Relaxed structures from a DFT study of the reaction Cl* + H* → HCl(g) (recombinative desorption) at neighbouring atoms of two dimers in one row (Si-Cl and Ge-H) on otherwise H-covered Si(001)-2×1

They can include metastable forms and reference structures, such as a clean host or a free molecule. Learned potentials proposed many of the starting structures, and made any amorphous part.

A slab (ClGeH47Si111), relaxed in r2SCAN+rVV10 with the first 64 atoms held:
160
Lattice="15.3748 0 0 0 15.3748 0 0 0 25" pbc="T T F"
H 1.922 0.789 6
H 5.766 0.789 6
H 9.609 0.789 6
H 13.453 0.789 6
H 1.922 3.055 6
H 5.766 3.055 6
H 9.609 3.055 6
H 13.453 3.055 6
H 1.922 4.633 6
H 5.766 4.633 6
H 9.609 4.633 6
H 13.453 4.633 6
H 1.922 6.899 6
H 5.766 6.899 6
H 9.609 6.899 6
H 13.453 6.899 6
H 1.922 8.476 6
H 5.766 8.476 6
H 9.609 8.476 6
H 13.453 8.476 6
H 1.922 10.742 6
H 5.766 10.742 6
H 9.609 10.742 6
H 13.453 10.742 6
H 1.922 12.32 6
H 5.766 12.32 6
H 9.609 12.32 6
H 13.453 12.32 6
H 1.922 14.586 6
H 5.766 14.586 6
H 9.609 14.586 6
H 13.453 14.586 6
Si 1.922 1.922 6.968
Si 5.766 1.922 6.968
Si 9.609 1.922 6.968
Si 13.453 1.922 6.968
Si 1.922 5.766 6.968
Si 5.766 5.766 6.968
Si 9.609 5.766 6.968
Si 13.453 5.766 6.968
Si 1.922 9.609 6.968
Si 5.766 9.609 6.968
Si 9.609 9.609 6.968
Si 13.453 9.609 6.968
Si 1.922 13.453 6.968
Si 5.766 13.453 6.968
Si 9.609 13.453 6.968
Si 13.453 13.453 6.968
Si 0 1.922 8.327
Si 3.844 1.922 8.327
Si 7.687 1.922 8.327
Si 11.531 1.922 8.327
Si 0 5.766 8.327
Si 3.844 5.766 8.327
Si 7.687 5.766 8.327
Si 11.531 5.766 8.327
Si 0 9.609 8.327
Si 3.844 9.609 8.327
Si 7.687 9.609 8.327
Si 11.531 9.609 8.327
Si 0 13.453 8.327
Si 3.844 13.453 8.327
Si 7.687 13.453 8.327
Si 11.531 13.453 8.327
Si 3.877 0 9.684
Si 7.655 0 9.685
Si 11.564 0 9.684
Si 15.342 0 9.684
Si 3.875 3.843 9.682
Si 7.654 3.844 9.684
Si 11.565 3.844 9.684
Si 15.342 3.844 9.684
Si 3.875 7.687 9.683
Si 7.655 7.688 9.684
Si 11.567 7.687 9.683
Si 15.343 7.687 9.684
Si 3.875 11.532 9.684
Si 7.654 11.531 9.685
Si 11.562 11.531 9.686
Si 15.341 11.531 9.684
Si 1.922 0 10.958
Si 9.611 0 10.96
Si 1.922 3.844 10.958
Si 9.61 3.844 10.957
Si 1.922 7.687 10.959
Si 9.612 7.688 10.956
Si 1.921 11.531 10.959
Si 9.607 11.531 10.962
Si 5.765 0.001 11.126
Si 13.454 0.001 11.125
Si 5.763 3.842 11.123
Si 13.454 3.843 11.126
Si 5.764 7.686 11.123
Si 13.455 7.687 11.125
Si 5.764 11.533 11.125
Si 13.452 11.532 11.127
Si 1.922 1.922 12.274
Si 9.609 1.923 12.275
Si 1.923 5.765 12.275
Si 9.615 5.768 12.272
Si 1.922 9.609 12.274
Si 9.613 9.605 12.277
Si 1.921 13.453 12.274
Si 9.608 13.454 12.279
Si 5.765 1.923 12.528
Si 13.453 1.922 12.528
Si 5.759 5.763 12.522
Si 13.457 5.765 12.527
Si 5.757 9.608 12.522
Si 13.457 9.608 12.526
Si 5.763 13.455 12.528
Si 13.453 13.455 12.527
Si 0.11 1.922 13.768
Si 3.734 1.922 13.768
Si 7.796 1.929 13.767
Si 11.422 1.923 13.768
Si 7.791 5.75 13.755
Si 0.111 5.766 13.768
Si 3.733 5.766 13.77
Si 11.427 5.764 13.768
Si 0.111 9.608 13.768
Si 3.732 9.609 13.771
Si 7.787 9.598 13.754
Si 11.429 9.608 13.771
Si 0.109 13.453 13.768
Si 3.733 13.453 13.768
Si 7.793 13.472 13.766
Si 11.424 13.455 13.77
Si 0.717 0 14.987
Si 3.125 0 14.988
Si 8.403 0.011 14.989
Si 10.812 0.003 14.99
Si 0.718 3.843 14.988
Si 3.126 3.843 14.989
Si 8.407 3.845 14.991
Si 10.815 3.844 14.989
Si 0.72 7.687 14.988
Si 3.129 7.687 14.992
Si 8.407 7.676 14.95
Si 10.819 7.685 14.987
Si 0.718 11.531 14.987
Si 3.126 11.531 14.989
Ge 8.402 11.53 15.028
Si 10.847 11.53 14.996
H 0.181 0 16.381
H 3.661 0.001 16.381
H 7.866 0.009 16.382
H 11.348 0.005 16.383
H 0.181 3.844 16.381
H 3.662 3.843 16.382
H 11.351 3.845 16.382
H 7.865 3.851 16.381
H 0.182 7.687 16.38
H 3.663 7.688 16.385
H 11.314 7.683 16.394
H 0.181 11.53 16.38
H 3.662 11.532 16.382
H 11.393 11.53 16.385
H 7.844 11.523 16.457
Cl 7.634 7.678 16.887
